Relaxed structures from a DFT study of these cases:
- an O vacancy with added 2 H near the interface of amorphous Al2O3 on amorphous InGa3Zn2O8
- an O vacancy near the interface of amorphous Al2O3 on amorphous InGa3Zn2O8

They can include metastable forms and reference structures, such as a clean host or a free molecule. Learned potentials proposed many of the starting structures, and made any amorphous part.

A periodic cell (Al52Ga30H2In10O157Zn20, charge +2), relaxed in r2SCAN:
271
Lattice="11 0 0 0 11 0 0 0 25.3497" pbc="T T T"
Ga 8.375 3.913 0.234
O 7.892 9.371 0.187
O 0.278 9.907 0.31
In 2.463 3.884 0.512
Zn 3.612 0.643 0.709
O 5.554 7.164 0.72
Zn 7.613 0.342 0.755
Ga 5.497 5.182 1.002
Ga 3.439 7.332 1.013
Ga 9.584 9.088 0.96
O 8.985 5.469 1.127
O 5.768 3.149 1.224
O 3.649 5.452 1.198
O 1.512 7.728 1.206
In 0.02 6.172 1.292
O 8.931 2.804 1.605
O 2.979 2.241 1.689
Zn 10.867 2.846 1.726
O 3.301 10.042 1.705
O 0.348 0.978 1.807
Zn 1.445 9.69 1.943
O 8.978 10.549 2.138
O 6.254 0.307 2.157
O 0.823 4.407 2.304
O 9.863 7.783 2.326
Ga 6.008 2.044 2.631
Zn 8.301 6.389 2.749
O 6.004 5.479 2.808
O 3.926 7.791 2.798
O 7.234 7.991 3.016
Ga 10.273 0.346 3.213
Zn 8.644 3.643 3.291
Ga 5.62 7.257 3.347
Ga 3.853 9.806 3.44
Ga 2.812 1.97 3.474
In 7.275 9.992 3.48
O 0.371 9.803 3.615
O 0.937 6.672 3.807
O 7.263 2.397 3.935
O 4.633 2.5 3.877
Zn 4.774 4.538 3.922
Ga 10.71 8.037 3.966
O 2.853 0.286 4.1
Ga 1.276 4.769 4.074
O 9.997 1.869 4.275
O 8.706 5.228 4.281
Zn 2.775 7.102 4.326
O 5.417 9.743 4.398
O 1.75 2.916 4.589
O 3.105 5.189 4.673
O 8.694 10.666 4.899
O 2.956 8.868 5.046
Zn 1.619 10.307 5.143
Ga 8.308 1.505 5.219
O 5.199 7.199 5.172
Ga 5.485 2.41 5.574
O 5.909 4.22 5.616
O 10.049 7.976 5.64
O 0.526 4.692 5.815
Zn 10.693 2.909 5.871
Ga 4.63 8.827 5.979
O 6.659 1.107 6.117
In 7.812 4.989 6.201
Zn 4.817 5.824 6.4
O 8.744 2.863 6.488
In 2.439 3.845 6.541
Zn 10.767 6.312 6.617
O 4.035 2.403 6.732
In 9.133 9.555 6.684
O 0.587 10.283 6.709
O 4.541 10.427 6.995
O 7.102 9.137 7.198
O 0.947 2.454 7.436
Ga 6.32 10.782 7.409
O 9.197 5.728 7.478
O 1.359 7.039 7.48
O 6.334 5.975 7.633
Zn 1.519 0.601 7.744
O 3.658 5.065 7.736
O 4.24 8.028 7.778
Ga 0.882 8.734 7.785
O 8.843 0.245 8.056
Ga 4.438 1.898 8.446
In 8.028 2.214 8.459
O 10.13 8.848 8.455
O 6.123 1.157 8.699
Zn 2.936 6.697 8.665
Ga 3.87 9.764 8.676
In 6.202 7.793 8.76
O 3.136 0.717 8.89
Ga 5.473 4.803 8.939
O 2.051 9.472 8.954
O 7.146 3.984 9.123
Ga 0.376 2.733 9.214
Zn 8.796 5.128 9.247
O 9.65 3.212 9.498
O 5.512 9.69 9.615
O 0.252 0.866 9.705
O 4.521 3.271 9.659
O 1.658 3.943 9.772
Ga 9.587 10.931 9.757
O 4.904 6.281 9.936
Ga 9.523 7.881 9.882
O 7.812 7.255 9.957
O 10.166 6.235 10.296
Zn 1.906 0.036 10.358
Zn 6.29 0.24 10.566
O 8.206 0.995 10.55
O 2.295 6.921 10.661
Ga 3.103 3.33 10.808
O 9.774 9.462 10.947
In 0.844 5.423 11.106
O 3.025 9.848 11.343
O 2.452 1.758 11.53
In 9.122 2.614 11.606
Zn 7.749 6.302 11.71
Ga 4.33 6.402 11.697
O 0.002 3.543 11.911
Ga 2.22 8.344 11.898
O 5.311 1.058 12.048
O 3.5 4.677 12.025
O 8.22 4.487 12.14
O 6.001 6.92 12.387
Zn 3.661 0.22 12.54
O 10.28 1.152 12.806
Ga 1.068 1.582 12.792
Ga 9.822 9.078 12.77
O 0.625 8.339 12.94
O 3.462 7.489 13.014
O 8.46 7.825 12.954
O 0.695 5.643 13.228
Ga 6.166 1.919 13.382
O 1.93 0.087 13.513
Ga 6.689 8.258 13.48
O 8.016 2.155 13.614
Al 0.074 4.069 13.609
O 5.979 3.726 13.669
Al 7.833 4.098 13.82
Zn 4.099 4.188 13.753
O 6.546 10.046 13.756
O 1.297 2.884 14.055
Al 0.744 7.059 14.202
O 9.713 10.058 14.324
Ga 9.444 0.99 14.537
O 9.587 4.077 14.553
O 7.51 5.579 14.845
Al 3.719 7.518 14.829
O 4.201 5.732 15.041
O 5.523 1.404 15.103
O 5.805 7.622 15.1
O 3.333 9.317 15.098
Al 1.971 10.49 15.146
O 10.348 7.313 15.213
O 2.072 6.811 15.288
Al 6.48 10.886 15.274
O 3.299 3.453 15.506
Al 5.874 5.809 15.634
Al 8.825 6.515 15.672
Al 1.495 2.527 15.822
Al 9.956 9.022 15.76
O 8.095 0.379 15.874
O 10.58 1.917 15.87
Al 2.554 5.149 15.886
O 2.317 0.96 16.045
O 0.869 4.299 16.141
O 8.326 8.238 16.087
O 0.632 9.681 16.082
Al 4.814 2.73 16.159
Al 9.955 3.618 16.331
O 5.859 4.149 16.498
O 5.744 9.855 16.479
Al 6.625 8.276 16.669
Al 4.075 9.408 16.715
O 8.215 2.917 16.85
O 9.137 5.241 16.903
O 4.102 7.693 17.01
Al 7.453 4.47 17.239
O 6.779 6.377 17.212
Al 8.075 1.265 17.416
O 2.692 5.347 17.632
O 4.365 1.978 17.658
O 2.923 10.198 17.68
O 1.629 2.544 17.801
Al 1.145 9.622 17.826
Al 2.751 1.037 17.912
Al 2.949 7.017 18.149
O 10.411 3.507 18.201
O 6.626 0.711 18.286
Al 1.278 4.356 18.257
O 1.467 7.962 18.329
O 10.288 9.138 18.315
O 6.892 8.642 18.404
O 9.429 0.872 18.497
Al 0.012 1.841 18.54
O 0.953 0.23 18.613
O 0.248 5.77 18.781
H 7.779 4.559 18.874
Al 9.607 5.043 18.911
Al 7.303 7.004 18.884
Al 10.776 7.49 19.032
O 9.007 6.795 19.074
Al 5.211 1.644 19.195
Al 6.462 10.186 19.334
Al 9.54 10.338 19.412
O 3.483 0.952 19.683
O 4.857 9.41 19.73
O 3.615 6.808 19.762
O 1.992 4.217 20.026
O 6.105 6.354 19.998
O 6.035 3.091 20.092
O 8.017 10.048 20.226
O 0.533 1.941 20.261
Al 1.07 0.215 20.471
O 5.876 0.605 20.595
Al 4.974 7.826 20.639
O 2.133 9.746 20.592
O 9.716 4.681 20.669
Al 3.806 10.476 20.682
Al 5.975 4.77 20.754
Al 2.938 5.528 20.752
O 10.964 7.639 20.825
O 10.486 10.457 20.878
Al 1.409 3.052 21.243
Al 6.616 1.979 21.442
O 4.324 4.671 21.472
Al 0.01 5.796 21.508
Al 1.76 8.207 21.575
O 6.351 8.409 21.635
H 9.846 8.339 21.676
O 1.752 6.338 21.758
O 3.642 8.193 21.892
Al 7.643 9.483 21.857
O 8.287 2.329 21.989
O 7.184 4.884 22.093
Al 8.875 4.192 22.181
O 1.193 0.491 22.26
O 2.77 2.499 22.298
O 0.493 4.033 22.364
O 9.244 8.749 22.449
O 4.034 10.936 22.459
Al 10.858 10.349 22.641
O 5.674 2.544 22.835
Al 4.156 3.463 22.77
O 9.785 5.956 22.792
O 7.225 10.933 22.904
Al 2.646 0.872 23.089
O 0.908 8.918 23.07
Al 8.473 1.275 23.445
O 5.023 6.341 23.43
Al 6.607 5.768 23.535
Al 4.266 7.881 23.495
Al 5.471 10.763 23.541
Al 9.283 7.337 23.667
O 10.007 0.422 23.845
O 9.308 3.732 23.943
Al 0.079 3.953 24.062
O 7.61 7.107 24.118
O 5.432 9.11 24.16
O 4.083 3.498 24.509
O 2.93 7.985 24.632
O 2.162 0.537 24.714
O 7.554 1.863 24.843
Al 5.748 2.584 24.796
Al 1.131 8.411 24.818
O 5.12 0.871 24.852
O 6.685 4.564 24.875
O 0.951 5.154 24.996
O 10.355 7.713 24.989
O 0.53 2.575 25.088
Al 6.621 8.215 25.143
Al 0.485 0.754 25.316

A periodic cell (Al52Ga30H2In10O157Zn20, charge +1, net moment 1 μB), relaxed in r2SCAN:
271
Lattice="11 0 0 0 11 0 0 0 25.3497" pbc="T T T"
Ga 8.392 3.947 0.23
O 7.907 9.406 0.173
O 0.289 9.911 0.268
In 2.468 3.901 0.53
O 5.542 7.183 0.578
Zn 3.598 0.665 0.726
Zn 7.663 0.394 0.787
Ga 9.598 9.098 0.945
Ga 5.513 5.216 0.99
Ga 3.444 7.355 1.025
O 8.992 5.484 1.131
O 5.768 3.183 1.216
O 3.665 5.477 1.163
O 1.533 7.747 1.19
In 0.029 6.191 1.305
O 8.946 2.812 1.574
O 2.984 2.257 1.696
O 3.312 10.034 1.684
O 0.349 0.958 1.793
Zn 10.886 2.83 1.751
Zn 1.439 9.747 1.927
O 8.996 10.563 2.121
O 6.275 0.346 2.159
O 0.846 4.406 2.287
O 9.868 7.804 2.319
Ga 6.02 2.082 2.634
O 6.006 5.531 2.787
Zn 8.302 6.412 2.753
O 3.954 7.793 2.792
O 7.228 8.024 2.947
Ga 10.269 0.351 3.235
Zn 8.7 3.655 3.286
Ga 5.64 7.297 3.398
Ga 3.858 9.809 3.429
Ga 2.831 1.99 3.488
In 7.288 10.016 3.478
O 0.385 9.812 3.611
O 0.933 6.678 3.764
O 7.284 2.45 3.917
O 4.645 2.53 3.876
Zn 4.793 4.575 3.925
Ga 10.713 8.05 3.965
O 2.863 0.291 4.08
Ga 1.284 4.774 4.07
O 10.002 1.926 4.239
O 8.715 5.254 4.272
Zn 2.764 7.114 4.317
O 5.427 9.714 4.375
O 1.759 2.93 4.592
O 3.108 5.213 4.656
O 8.74 10.707 4.864
O 2.966 8.875 5.031
Zn 1.631 10.319 5.147
Ga 8.309 1.54 5.204
O 5.227 7.205 5.203
Ga 5.481 2.439 5.585
O 5.911 4.249 5.612
O 10.036 7.984 5.632
O 0.521 4.712 5.803
Zn 10.693 2.922 5.878
Ga 4.632 8.835 5.989
O 6.651 1.104 6.061
In 7.824 5.011 6.199
Zn 4.818 5.833 6.429
O 8.738 2.884 6.485
In 2.432 3.868 6.557
Zn 10.761 6.327 6.616
O 4.034 2.425 6.737
In 9.146 9.585 6.681
O 0.575 10.29 6.699
O 4.542 10.445 6.981
O 7.104 9.159 7.175
O 0.945 2.465 7.433
Ga 6.325 10.807 7.387
O 9.201 5.74 7.496
O 1.356 7.055 7.467
Zn 1.518 0.605 7.749
O 6.34 5.988 7.658
O 3.648 5.088 7.754
O 4.236 8.043 7.781
Ga 0.873 8.745 7.791
O 8.851 0.266 8.052
Ga 4.442 1.92 8.453
In 8.041 2.235 8.472
O 10.126 8.87 8.481
O 6.133 1.179 8.678
Zn 2.915 6.714 8.69
Ga 3.872 9.789 8.668
In 6.208 7.822 8.761
O 3.146 0.736 8.898
O 2.05 9.508 8.931
Ga 5.482 4.826 8.968
Ga 0.379 2.744 9.212
O 7.148 3.999 9.165
Zn 8.788 5.138 9.262
O 9.658 3.228 9.516
O 5.508 9.711 9.61
O 0.257 0.88 9.711
O 4.524 3.292 9.669
O 1.644 3.967 9.786
Ga 9.6 10.924 9.753
Ga 9.516 7.908 9.917
O 4.879 6.311 9.953
O 7.793 7.319 9.995
Zn 1.903 0.043 10.361
O 10.089 6.24 10.377
Zn 6.311 0.245 10.553
O 8.217 0.99 10.554
O 2.17 6.953 10.624
Ga 3.098 3.362 10.807
O 9.815 9.478 10.986
In 0.802 5.432 11.131
O 3.003 9.841 11.344
O 2.469 1.784 11.54
In 9.133 2.597 11.616
Zn 7.841 6.307 11.741
Ga 4.426 6.39 11.738
O 0.01 3.541 11.944
Ga 2.201 8.326 11.889
O 3.524 4.697 12.033
O 5.342 1.034 12.059
O 8.235 4.459 12.162
O 6.074 6.892 12.428
Zn 3.676 0.221 12.508
O 10.303 1.143 12.836
Ga 1.084 1.606 12.795
Ga 9.853 9.105 12.818
O 3.495 7.492 12.969
O 8.505 7.838 12.99
O 0.65 8.357 13.014
O 0.659 5.661 13.278
Ga 6.198 1.848 13.423
O 1.966 0.114 13.511
Ga 6.736 8.249 13.535
O 8.04 2.129 13.647
Al 0.059 4.076 13.638
O 5.986 3.664 13.711
Zn 4.107 4.137 13.742
Al 7.843 4.074 13.837
O 6.585 10.041 13.806
O 1.286 2.893 14.084
Al 0.724 7.07 14.274
O 9.72 10.062 14.392
Ga 9.463 0.988 14.568
O 9.588 4.052 14.599
O 7.539 5.593 14.78
Al 3.77 7.511 14.767
O 4.209 5.71 15.011
O 5.546 1.343 15.145
O 5.759 7.625 15.087
O 3.373 9.305 15.106
Al 2.008 10.485 15.121
O 2.114 6.823 15.296
O 10.34 7.313 15.318
Al 6.524 10.827 15.348
O 3.31 3.434 15.509
Al 5.898 5.785 15.577
Al 8.759 6.543 15.741
Al 1.489 2.524 15.838
O 8.117 0.4 15.925
O 10.584 1.93 15.927
Al 2.595 5.145 15.882
Al 9.946 9.031 15.855
O 2.315 0.951 16.053
Al 4.845 2.717 16.138
O 8.288 8.266 16.119
O 0.68 9.677 16.058
O 0.896 4.307 16.188
Al 9.92 3.631 16.374
O 5.867 4.127 16.488
O 5.806 9.8 16.579
Al 4.123 9.387 16.714
Al 6.62 8.14 16.824
O 8.199 2.985 16.91
O 9.137 5.28 16.972
O 6.779 6.333 17.086
O 4.176 7.699 17.101
Al 7.406 4.571 17.314
Al 8.083 1.324 17.431
O 4.378 1.985 17.644
O 2.706 5.343 17.641
O 2.981 10.206 17.684
O 1.643 2.53 17.819
Al 1.215 9.641 17.768
Al 2.781 1.044 17.895
Al 2.959 7.013 18.133
O 10.432 3.515 18.229
Al 1.243 4.364 18.198
O 10.248 9.125 18.186
O 6.643 0.752 18.311
O 1.479 7.979 18.28
O 9.454 0.904 18.482
Al 0.039 1.839 18.538
O 6.97 8.628 18.52
O 0.957 0.19 18.622
O 0.22 5.793 18.724
H 7.819 4.549 18.947
Al 9.576 5.059 18.938
Al 10.793 7.494 18.897
Al 5.215 1.663 19.175
O 9.035 6.847 19.288
Al 6.49 10.211 19.319
Al 9.582 10.36 19.34
O 3.489 0.983 19.667
Al 7.434 7.385 19.684
O 3.555 6.822 19.779
O 4.917 9.388 19.802
O 1.913 4.237 20.028
O 6.038 6.292 19.97
O 6.052 3.043 20.111
O 8.065 10.197 20.22
O 0.537 1.887 20.278
Al 1.092 0.156 20.488
O 5.801 0.57 20.591
Al 4.952 7.758 20.588
O 2.247 9.754 20.622
O 9.793 4.624 20.688
Al 5.963 4.722 20.747
Al 2.928 5.496 20.736
O 0.125 7.683 20.702
Al 3.903 10.553 20.684
O 10.538 10.329 20.806
H 10.413 8.19 21.123
Al 1.401 3.023 21.23
O 6.8 8.209 21.253
O 4.292 4.6 21.435
Al 6.612 1.903 21.465
Al 0.09 5.688 21.556
Al 1.923 8.232 21.613
O 1.788 6.357 21.759
O 3.775 8.173 21.92
Al 7.771 9.561 21.857
O 8.291 2.316 21.98
O 7.218 4.873 22.045
Al 8.864 4.128 22.136
O 1.128 0.407 22.284
O 2.749 2.441 22.275
O 0.559 4.036 22.396
O 4.026 10.944 22.486
Al 10.752 10.236 22.643
O 9.851 6.106 22.706
O 9.254 9.019 22.662
O 7.167 0.013 22.824
O 5.668 2.52 22.832
Al 4.134 3.409 22.755
O 0.944 8.856 23.044
Al 2.585 0.825 23.083
O 5.115 6.325 23.276
Al 8.479 1.285 23.455
Al 6.688 5.762 23.508
Al 4.33 7.824 23.541
Al 9.341 7.473 23.601
Al 5.461 10.801 23.558
O 10.008 0.465 23.852
O 9.318 3.817 23.903
O 5.555 9.088 23.993
Al 0.091 3.967 24.086
O 7.671 7.12 24.068
O 4.072 3.493 24.49
O 2.97 7.989 24.619
O 2.157 0.558 24.725
O 7.554 1.888 24.829
Al 5.744 2.598 24.805
Al 1.145 8.399 24.812
O 5.133 0.872 24.887
O 6.702 4.576 24.854
O 0.966 5.177 24.995
O 10.376 7.713 24.995
O 0.515 2.586 25.089
Al 6.691 8.226 25.097
Al 0.459 0.761 25.289

A periodic cell (Al52Ga30H2In10O157Zn20, charge +1, net moment 1 μB), relaxed in r2SCAN:
271
Lattice="11 0 0 0 11 0 0 0 25.3497" pbc="T T T"
Ga 8.381 3.99 0.214
O 7.902 9.385 0.177
O 0.257 9.889 0.274
In 2.465 3.918 0.528
O 5.547 7.166 0.64
Zn 3.567 0.68 0.712
Zn 7.64 0.401 0.793
Ga 5.505 5.217 1.006
Ga 3.436 7.357 1.012
Ga 9.584 9.111 0.976
O 5.754 3.192 1.222
O 3.655 5.479 1.187
O 8.972 5.508 1.153
O 1.517 7.741 1.189
In 0.016 6.193 1.319
O 8.94 2.848 1.555
O 2.953 2.269 1.697
Zn 10.88 2.83 1.732
O 3.292 10.057 1.689
O 0.321 0.956 1.773
Zn 1.426 9.735 1.913
O 8.97 10.574 2.131
O 6.266 0.355 2.173
O 0.829 4.407 2.294
O 9.858 7.814 2.33
Ga 6.013 2.094 2.638
O 6.001 5.529 2.808
Zn 8.286 6.429 2.771
O 3.934 7.809 2.787
O 7.217 8.036 2.98
Ga 10.261 0.362 3.227
Zn 8.691 3.683 3.265
Ga 5.621 7.301 3.384
Ga 3.84 9.822 3.427
Ga 2.819 1.998 3.489
In 7.269 10.029 3.501
O 0.375 9.822 3.607
O 0.919 6.68 3.77
O 4.634 2.539 3.878
O 7.286 2.471 3.908
Zn 4.779 4.583 3.937
Ga 10.71 8.061 3.973
O 2.857 0.306 4.094
Ga 1.271 4.777 4.075
O 10 1.932 4.236
O 8.718 5.265 4.28
Zn 2.755 7.118 4.306
O 5.404 9.729 4.384
O 1.75 2.934 4.601
O 3.094 5.218 4.664
O 8.733 10.719 4.872
O 2.943 8.879 5.032
Zn 1.615 10.33 5.142
Ga 8.306 1.558 5.195
O 5.201 7.212 5.195
Ga 5.468 2.447 5.588
O 5.905 4.253 5.624
O 10.045 8.003 5.646
O 0.515 4.716 5.812
Zn 10.698 2.919 5.875
O 6.642 1.11 6.043
Ga 4.606 8.838 5.985
In 7.824 5.012 6.2
Zn 4.821 5.844 6.434
O 8.737 2.891 6.487
In 2.429 3.881 6.564
Zn 10.76 6.336 6.616
O 4.026 2.43 6.746
In 9.156 9.608 6.688
O 0.58 10.3 6.709
O 4.533 10.445 6.984
O 7.116 9.176 7.183
O 0.947 2.468 7.439
Ga 6.317 10.814 7.366
O 9.197 5.758 7.497
O 1.348 7.06 7.484
Zn 1.541 0.615 7.742
O 6.346 5.995 7.66
O 3.653 5.096 7.763
O 4.238 8.045 7.785
Ga 0.877 8.755 7.798
O 8.878 0.283 8.057
Ga 4.45 1.927 8.459
In 8.05 2.235 8.475
O 10.133 8.896 8.501
O 6.141 1.178 8.669
Zn 2.918 6.721 8.692
Ga 3.879 9.79 8.678
In 6.219 7.832 8.757
O 3.155 0.74 8.905
O 2.057 9.508 8.94
Ga 5.492 4.832 8.971
Ga 0.389 2.737 9.22
O 7.158 4.002 9.169
Zn 8.807 5.126 9.252
O 9.668 3.23 9.521
O 5.511 9.71 9.618
O 0.267 0.881 9.733
O 4.537 3.297 9.676
O 1.658 3.962 9.791
Ga 9.616 10.918 9.759
Ga 9.522 7.918 9.925
O 4.905 6.316 9.965
O 7.793 7.355 10.014
Zn 1.914 0.041 10.365
O 10.083 6.241 10.381
Zn 6.328 0.239 10.546
O 8.228 0.987 10.558
O 2.18 6.951 10.622
Ga 3.111 3.362 10.817
O 9.822 9.476 11.009
In 0.805 5.431 11.115
O 3.029 9.845 11.343
O 2.487 1.781 11.548
In 9.147 2.588 11.625
Zn 7.873 6.295 11.716
Ga 4.462 6.381 11.749
O 0.024 3.525 11.939
Ga 2.239 8.324 11.882
O 5.361 1.042 12.05
O 3.551 4.696 12.041
O 8.263 4.464 12.179
Zn 3.696 0.227 12.509
O 6.112 6.861 12.452
O 10.318 1.124 12.847
Ga 1.101 1.59 12.802
Ga 9.887 9.09 12.836
O 3.533 7.491 12.975
O 8.555 7.793 13.02
O 0.688 8.353 13.003
O 0.679 5.653 13.256
Ga 6.212 1.889 13.392
O 1.994 0.108 13.522
Ga 6.784 8.229 13.519
Al 0.086 4.068 13.627
O 8.056 2.135 13.651
O 6.012 3.694 13.704
Al 7.86 4.077 13.848
Zn 4.133 4.156 13.753
O 6.609 10.016 13.775
O 1.312 2.889 14.079
Al 0.773 7.061 14.246
O 9.754 10.029 14.42
Ga 9.488 0.954 14.574
O 9.616 4.072 14.598
Al 3.778 7.507 14.785
O 7.543 5.559 14.876
O 4.249 5.72 15.033
O 5.557 1.371 15.113
O 5.839 7.605 15.117
O 3.398 9.294 15.111
Al 2.044 10.49 15.139
O 2.142 6.799 15.278
O 10.416 7.298 15.315
Al 6.523 10.858 15.288
O 3.338 3.443 15.506
Al 5.908 5.795 15.65
Al 8.871 6.497 15.681
Al 1.523 2.522 15.835
O 8.12 0.37 15.902
O 10.616 1.909 15.911
Al 2.619 5.144 15.894
Al 10.013 9.005 15.9
O 2.358 0.964 16.056
Al 4.854 2.713 16.149
O 8.346 8.198 16.107
O 0.722 9.685 16.068
O 0.923 4.289 16.183
Al 9.958 3.592 16.363
O 5.88 4.138 16.512
O 5.801 9.834 16.506
Al 6.652 8.238 16.7
Al 4.135 9.379 16.731
O 8.222 2.903 16.879
O 9.137 5.223 16.935
O 4.201 7.678 17.073
Al 7.464 4.462 17.261
O 6.8 6.349 17.254
Al 8.09 1.249 17.438
O 2.757 5.327 17.648
O 4.407 1.984 17.656
O 3 10.215 17.676
O 1.664 2.539 17.834
Al 1.248 9.633 17.787
Al 2.797 1.045 17.919
O 10.417 3.47 18.221
Al 1.283 4.359 18.192
Al 3.016 6.998 18.169
O 1.54 7.963 18.228
O 10.286 9.085 18.164
O 6.647 0.696 18.312
O 6.95 8.613 18.432
O 9.464 0.828 18.477
Al 0.04 1.807 18.537
O 0.989 0.205 18.61
O 0.225 5.761 18.573
H 7.803 4.54 18.906
Al 9.628 5.035 18.905
Al 7.331 6.975 18.929
Al 10.881 7.458 18.934
Al 5.238 1.624 19.192
O 9.039 6.783 19.186
Al 6.472 10.146 19.333
Al 9.551 10.265 19.347
O 3.508 0.975 19.674
O 4.865 9.373 19.703
O 3.607 6.804 19.815
O 6.105 6.301 20.011
O 6.093 3.004 20.134
O 1.854 4.337 20.09
O 8.033 10.114 20.217
O 0.534 1.907 20.275
Al 1.064 0.158 20.488
O 5.804 0.523 20.594
O 0.341 7.469 20.636
O 2.2 9.762 20.597
O 9.779 4.668 20.69
Al 5.014 7.819 20.656
Al 3.869 10.499 20.676
Al 5.989 4.7 20.754
Al 2.97 5.53 20.827
O 10.523 10.319 20.784
Al 1.356 3.063 21.246
O 4.327 4.57 21.436
Al 6.597 1.83 21.508
Al 0.223 5.774 21.466
H 9.249 6.667 21.648
Al 1.828 8.189 21.563
O 6.451 8.408 21.564
O 3.707 8.239 21.896
Al 7.656 9.57 21.863
O 8.301 2.262 22.002
O 1.905 6.293 21.988
Al 8.846 4.009 22.081
O 7.239 4.853 22.057
O 1.08 0.41 22.281
O 2.696 2.471 22.296
O 0.474 4.084 22.391
O 9.748 6.422 22.451
O 3.992 10.967 22.482
Al 10.708 10.206 22.602
O 9.142 9.144 22.729
O 7.102 0.07 22.833
O 5.658 2.521 22.845
Al 4.12 3.398 22.76
O 0.887 8.847 23.038
Al 2.539 0.826 23.07
O 5.086 6.348 23.296
Al 8.445 1.213 23.479
Al 6.662 5.769 23.499
Al 4.292 7.863 23.495
Al 5.404 10.796 23.578
Al 9.265 7.648 23.654
O 9.997 0.459 23.872
O 9.307 4.021 23.866
Al 0.078 3.965 24.09
O 7.647 7.118 24.088
O 5.462 9.12 24.119
O 4.059 3.5 24.494
O 2.951 7.986 24.619
O 2.122 0.559 24.719
O 7.567 1.911 24.835
Al 5.737 2.612 24.807
Al 1.133 8.386 24.791
O 5.123 0.892 24.904
O 6.678 4.582 24.853
O 0.945 5.17 25.003
O 10.372 7.669 24.983
O 0.455 2.573 25.067
Al 6.644 8.226 25.118
Al 0.412 0.744 25.262
